Relaxed structures from a DFT study of ZrCp(NMe2)3 adsorbed on bare Ru(0001)

They can include metastable forms and reference structures, such as a clean host or a free molecule. Learned potentials proposed many of the starting structures, and made any amorphous part.

A slab (C11H23N3Ru64Zr), relaxed in r2SCAN+rVV10 with the first 32 atoms held:
102
Lattice="10.788 0 0 -5.394 9.3427 0 0 0 30" pbc="T T F"
Ru 0 1.557 5
Ru 2.697 1.557 5
Ru 5.394 1.557 5
Ru 8.091 1.557 5
Ru -1.349 3.893 5
Ru 1.349 3.893 5
Ru 4.045 3.893 5
Ru 6.743 3.893 5
Ru -2.697 6.229 5
Ru 0 6.229 5
Ru 2.697 6.229 5
Ru 5.394 6.229 5
Ru -4.045 8.564 5
Ru -1.349 8.564 5
Ru 1.349 8.564 5
Ru 4.045 8.564 5
Ru 1.349 0.779 7.126
Ru 4.045 0.779 7.126
Ru 6.743 0.779 7.126
Ru 9.44 0.779 7.126
Ru 0 3.114 7.126
Ru 2.697 3.114 7.126
Ru 5.394 3.114 7.126
Ru 8.091 3.114 7.126
Ru -1.349 5.45 7.126
Ru 1.349 5.45 7.126
Ru 4.045 5.45 7.126
Ru 6.743 5.45 7.126
Ru -2.697 7.786 7.126
Ru 0 7.786 7.126
Ru 2.697 7.786 7.126
Ru 5.394 7.786 7.126
Ru 2.684 1.556 9.248
Ru 5.402 1.551 9.248
Ru 8.121 1.553 9.248
Ru -1.33 3.869 9.247
Ru 1.351 3.869 9.25
Ru 4.056 3.888 9.238
Ru 6.75 3.888 9.239
Ru -2.688 6.225 9.248
Ru 0.008 6.228 9.235
Ru 2.702 6.226 9.249
Ru 5.403 6.222 9.238
Ru -4.051 8.576 9.248
Ru -1.334 8.556 9.233
Ru 1.353 8.558 9.235
Ru 4.067 8.574 9.25
Ru 0.006 1.554 9.303
Ru 4.065 0.779 11.272
Ru 6.733 0.777 11.274
Ru 2.731 3.135 11.274
Ru 5.399 3.139 11.274
Ru 8.072 3.124 11.268
Ru 4.069 5.436 11.277
Ru 6.722 5.432 11.273
Ru -1.352 5.458 11.274
Ru 1.366 5.465 11.277
Ru 5.393 7.746 11.274
Ru -2.688 7.77 11.272
Ru 0.008 7.782 11.276
Ru 2.693 7.763 11.277
Ru 1.419 0.738 11.447
Ru 9.376 0.731 11.474
Ru 0.009 3.193 11.471
H 3.995 0.652 13.385
H 6.793 0.67 13.366
H -1.234 5.46 13.355
H -2.617 7.886 13.362
H 1.194 5.456 13.477
H 2.622 7.907 13.465
N 1.873 0.47 13.576
N 8.91 0.495 13.609
N -0.026 3.712 13.603
H 3.136 2.168 13.78
H 7.633 2.192 13.788
H -2.135 3.966 13.759
H -4.362 7.868 13.762
H 2.068 3.961 13.879
C -1.204 4.501 13.943
H 4.349 7.898 13.889
C -3.43 8.404 13.941
C 3.135 1.093 13.958
C 7.638 1.116 13.958
Zr 0.007 1.551 13.999
C 1.13 4.491 14.039
C 3.418 8.444 14.037
H 3.385 0.898 15.011
H 7.36 0.907 15
H -1.179 4.844 14.986
H -3.129 8.269 14.99
H 1.04 4.773 15.099
H 3.113 8.379 15.092
C 1.028 2.281 16.34
H 1.865 2.962 16.347
H 2.013 0.298 16.395
C -0.198 0.351 16.367
C 1.105 0.876 16.363
C 9.689 1.446 16.399
C -0.344 2.63 16.387
H 4.939 8.647 16.401
H 8.616 1.387 16.473
H -0.742 3.629 16.451

A slab (C11H23N3Ru64Zr), relaxed in r2SCAN+rVV10 with the first 32 atoms held:
102
Lattice="10.788 0 0 -5.394 9.3427 0 0 0 30" pbc="T T F"
Ru 0 1.557 5
Ru 2.697 1.557 5
Ru 5.394 1.557 5
Ru 8.091 1.557 5
Ru -1.349 3.893 5
Ru 1.349 3.893 5
Ru 4.045 3.893 5
Ru 6.743 3.893 5
Ru -2.697 6.229 5
Ru 0 6.229 5
Ru 2.697 6.229 5
Ru 5.394 6.229 5
Ru -4.045 8.564 5
Ru -1.349 8.564 5
Ru 1.349 8.564 5
Ru 4.045 8.564 5
Ru 1.349 0.779 7.126
Ru 4.045 0.779 7.126
Ru 6.743 0.779 7.126
Ru 9.44 0.779 7.126
Ru 0 3.114 7.126
Ru 2.697 3.114 7.126
Ru 5.394 3.114 7.126
Ru 8.091 3.114 7.126
Ru -1.349 5.45 7.126
Ru 1.349 5.45 7.126
Ru 4.045 5.45 7.126
Ru 6.743 5.45 7.126
Ru -2.697 7.786 7.126
Ru 0 7.786 7.126
Ru 2.697 7.786 7.126
Ru 5.394 7.786 7.126
Ru 5.404 1.544 9.236
Ru 0.007 1.557 9.247
Ru 2.709 1.555 9.225
Ru 8.1 1.56 9.238
Ru 4.061 3.881 9.242
Ru 6.742 3.883 9.246
Ru -1.334 8.562 9.232
Ru 1.353 8.565 9.241
Ru 4.055 8.556 9.245
Ru -1.341 3.892 9.262
Ru 1.349 3.897 9.252
Ru -2.691 6.221 9.252
Ru 0.017 6.233 9.252
Ru 2.705 6.226 9.256
Ru 5.407 6.221 9.252
Ru -4.042 8.557 9.25
Ru 1.349 0.779 11.29
Ru 4.032 0.771 11.294
Ru 6.757 0.785 11.289
Ru 9.459 0.779 11.29
Ru 0.009 3.1 11.298
Ru 2.677 3.088 11.278
Ru 8.106 3.097 11.289
Ru -1.335 5.436 11.304
Ru 1.364 5.427 11.284
Ru 4.055 5.455 11.302
Ru 6.753 5.465 11.288
Ru -2.726 7.804 11.279
Ru 2.717 7.794 11.28
Ru 5.402 7.794 11.297
Ru 5.392 3.086 11.408
Ru 0.014 7.818 11.409
H -0.999 5.778 13.324
H 4.443 5.197 13.372
H 8.004 0.157 13.504
N 5.299 3.238 13.54
H 3.266 3.857 13.624
H -2.143 7.151 13.632
N -0.085 7.702 13.563
H 6.73 4.809 13.668
H 7.401 3.16 13.807
H 1.238 6.061 13.845
H 2.026 7.642 13.826
C 4.268 4.201 13.883
C -1.148 6.762 13.868
Zr 4.991 0.778 13.998
C 6.545 3.788 14.07
C 1.126 7.12 14.149
H -3.447 9.001 14.103
H 2.187 2.283 14.262
H 8.761 1.457 14.409
C 8.092 0.585 14.509
C 2.599 0.181 14.79
C 2.74 1.581 14.868
H -1.133 6.443 14.921
N 6.8 0.961 15.048
H 4.287 4.468 14.951
H 6.5 3.881 15.165
H 1.079 7.154 15.249
H 3.211 9.193 15.151
C -1.941 8.951 15.758
C 3.681 1.872 15.888
H -1.834 7.904 15.981
H 3.998 2.853 16.205
H 7.877 2.256 16.31
C 4.112 0.648 16.438
C 7.048 1.536 16.361
H 6.184 2.065 16.755
H 7.347 0.765 17.088
H 4.822 0.513 17.237

The free adsorbate (C11H23N3Zr), relaxed in r2SCAN+rVV10:
38
C11H23N3Zr
Zr 0.035 -0.034 0.255
C -0.324 0.985 2.607
C 1.075 0.796 2.471
C 1.324 -0.591 2.402
C 0.08 -1.26 2.473
C -0.938 -0.283 2.611
H -0.833 1.935 2.678
H 1.822 1.574 2.426
H 2.29 -1.058 2.286
H -0.073 -2.329 2.442
H -1.996 -0.481 2.686
C -0.179 1.976 -1.828
N 0.154 1.911 -0.413
C 0.376 3.232 0.119
H -1.088 2.57 -2.009
H 0.637 2.432 -2.409
H -0.354 0.975 -2.237
H -0.514 3.871 0.005
H 1.2 3.74 -0.403
H 0.628 3.191 1.178
C -1.93 -1.947 -1.35
N -1.734 -0.766 -0.543
C -2.994 -0.151 -0.188
H -2.517 -2.718 -0.825
H -2.473 -1.714 -2.28
H -0.97 -2.385 -1.63
H -3.571 0.13 -1.083
H -3.633 -0.82 0.411
H -2.832 0.762 0.393
C 2.483 -0.494 -1.689
N 1.48 -1.048 -0.807
C 1.723 -2.448 -0.542
H 2.299 0.567 -1.863
H 2.487 -1.005 -2.664
H 3.495 -0.596 -1.268
H 0.968 -2.857 0.136
H 1.686 -3.046 -1.464
H 2.711 -2.617 -0.083

A slab (C11H23N3Ru64Zr), relaxed in rev-vdW-DF2 with the first 32 atoms held:
102
Lattice="10.8452 0 0 -5.4226 9.3922 0 0 0 30.159" pbc="T T F"
Ru 0 1.565 5.027
Ru 2.711 1.565 5.027
Ru 5.423 1.565 5.027
Ru 8.134 1.565 5.027
Ru -1.356 3.914 5.027
Ru 1.356 3.914 5.027
Ru 4.066 3.914 5.027
Ru 6.779 3.914 5.027
Ru -2.711 6.262 5.027
Ru 0 6.262 5.027
Ru 2.711 6.262 5.027
Ru 5.423 6.262 5.027
Ru -4.066 8.609 5.027
Ru -1.356 8.609 5.027
Ru 1.356 8.609 5.027
Ru 4.066 8.609 5.027
Ru 1.356 0.783 7.164
Ru 4.066 0.783 7.164
Ru 6.779 0.783 7.164
Ru 9.49 0.783 7.164
Ru 0 3.131 7.164
Ru 2.711 3.131 7.164
Ru 5.423 3.131 7.164
Ru 8.134 3.131 7.164
Ru -1.356 5.479 7.164
Ru 1.356 5.479 7.164
Ru 4.066 5.479 7.164
Ru 6.779 5.479 7.164
Ru -2.711 7.827 7.164
Ru 0 7.827 7.164
Ru 2.711 7.827 7.164
Ru 5.423 7.827 7.164
Ru 2.696 1.565 9.298
Ru 5.429 1.561 9.294
Ru 8.163 1.562 9.297
Ru -1.338 3.89 9.297
Ru 1.356 3.89 9.299
Ru 4.074 3.909 9.286
Ru 6.786 3.909 9.286
Ru -2.704 6.258 9.294
Ru 0.007 6.261 9.281
Ru 2.716 6.259 9.294
Ru 5.431 6.258 9.285
Ru -4.074 8.623 9.297
Ru -1.343 8.602 9.28
Ru 1.359 8.604 9.281
Ru 4.088 8.621 9.299
Ru 0.005 1.562 9.354
Ru 4.088 0.782 11.33
Ru 6.765 0.781 11.332
Ru 8.113 3.143 11.331
Ru 2.743 3.152 11.337
Ru 5.426 3.154 11.335
Ru -1.361 5.491 11.331
Ru 1.372 5.497 11.334
Ru 4.087 5.467 11.338
Ru 6.76 5.464 11.334
Ru -2.7 7.809 11.33
Ru 0.006 7.824 11.338
Ru 2.704 7.803 11.334
Ru 5.42 7.789 11.337
Ru 1.424 0.744 11.518
Ru 9.427 0.738 11.541
Ru 0.008 3.207 11.54
H 6.836 0.683 13.435
H -1.242 5.476 13.431
H -2.64 7.932 13.44
H 4.008 0.667 13.451
H 1.205 5.474 13.543
H 2.639 7.954 13.536
N 1.879 0.476 13.657
N 8.961 0.5 13.687
N -0.023 3.726 13.686
H -4.394 7.918 13.848
H 3.14 2.188 13.861
H 7.686 2.211 13.867
H -2.143 3.975 13.855
C 3.145 1.105 14.037
C 7.686 1.127 14.038
H 2.083 3.972 13.961
C -1.205 4.516 14.032
H 4.378 7.944 13.96
C -3.454 8.455 14.027
Zr 0.006 1.559 14.086
C 1.139 4.509 14.119
C 3.441 8.493 14.115
H 3.405 0.904 15.095
H 7.402 0.915 15.087
H -1.17 4.868 15.082
H -3.149 8.322 15.084
H 1.046 4.802 15.184
H 3.135 8.424 15.178
C -0.182 0.342 16.444
C 1.114 0.9 16.448
C 1.002 2.307 16.436
H 2.042 0.341 16.486
C 9.734 1.417 16.482
C -0.383 2.624 16.478
H 1.829 3.012 16.455
H 5.006 8.673 16.471
H 8.655 1.33 16.557
H -0.811 3.619 16.551

A slab (C11H23N3Ru64Zr), relaxed in vdW-DF2 with the first 32 atoms held:
102
Lattice="11.1785 0 0 -5.5893 9.6809 0 0 0 31.086" pbc="T T F"
Ru 0 1.613 5.181
Ru 2.795 1.613 5.181
Ru 5.589 1.613 5.181
Ru 8.384 1.613 5.181
Ru -1.398 4.034 5.181
Ru 1.398 4.034 5.181
Ru 4.191 4.034 5.181
Ru 6.987 4.034 5.181
Ru -2.795 6.455 5.181
Ru 0 6.455 5.181
Ru 2.795 6.455 5.181
Ru 5.589 6.455 5.181
Ru -4.191 8.874 5.181
Ru -1.398 8.874 5.181
Ru 1.398 8.874 5.181
Ru 4.191 8.874 5.181
Ru 1.398 0.807 7.384
Ru 4.191 0.807 7.384
Ru 6.987 0.807 7.384
Ru 9.782 0.807 7.384
Ru 0 3.227 7.384
Ru 2.795 3.227 7.384
Ru 5.589 3.227 7.384
Ru 8.384 3.227 7.384
Ru -1.398 5.647 7.384
Ru 1.398 5.647 7.384
Ru 4.191 5.647 7.384
Ru 6.987 5.647 7.384
Ru -2.795 8.068 7.384
Ru 0 8.068 7.384
Ru 2.795 8.068 7.384
Ru 5.589 8.068 7.384
Ru 2.773 1.61 9.59
Ru 5.596 1.609 9.574
Ru 8.418 1.607 9.587
Ru -1.375 4.007 9.586
Ru 1.392 4.006 9.588
Ru 4.199 4.03 9.57
Ru 6.994 4.03 9.57
Ru 5.596 6.449 9.569
Ru -2.788 6.45 9.572
Ru 0.006 6.45 9.555
Ru 2.801 6.45 9.573
Ru -4.201 8.897 9.589
Ru -1.389 8.87 9.555
Ru 1.404 8.872 9.556
Ru 4.213 8.895 9.589
Ru 0.005 1.61 9.662
Ru 4.222 0.799 11.664
Ru 6.962 0.801 11.666
Ru 2.829 3.242 11.682
Ru 5.593 3.242 11.683
Ru 8.359 3.237 11.677
Ru 4.209 5.638 11.681
Ru 6.974 5.635 11.679
Ru -1.403 5.671 11.662
Ru 1.412 5.673 11.664
Ru -2.772 8.049 11.661
Ru 2.78 8.044 11.666
Ru 5.589 8.031 11.679
Ru 0.002 8.068 11.677
Ru 1.472 0.768 11.934
Ru 0.005 3.309 11.927
Ru 9.71 0.764 11.951
H -1.268 5.521 14.039
H -2.854 8.224 14.016
H 4.01 0.703 14.133
H 7.162 0.725 14.127
H 1.242 5.53 14.08
H 2.838 8.235 14.055
N 1.878 0.498 14.224
N 9.292 0.507 14.24
N -0.008 3.793 14.208
H -2.129 4.023 14.407
H 2.107 4.033 14.443
H -4.576 8.227 14.418
H 3.151 2.201 14.499
H 8.024 2.217 14.509
H 4.555 8.233 14.473
Zr 0 1.611 14.645
C -1.213 4.575 14.606
C 1.185 4.578 14.635
C -3.635 8.741 14.603
C 3.616 8.756 14.64
C 3.151 1.128 14.679
C 8.018 1.143 14.683
H 3.319 0.939 15.747
H 7.837 0.948 15.748
H -1.182 4.848 15.668
H 1.133 4.834 15.701
H -3.358 8.62 15.656
H 3.33 8.66 15.695
C 10.596 0.658 17.149
C 0.827 0.781 17.136
C -1.139 1.972 17.131
C 1.153 2.167 17.096
H 2.145 2.591 17.109
C -0.064 2.892 17.128
H 8.993 2.226 17.185
H -0.155 3.963 17.175
H 4.459 9.415 17.23
H -4.061 9.649 17.203
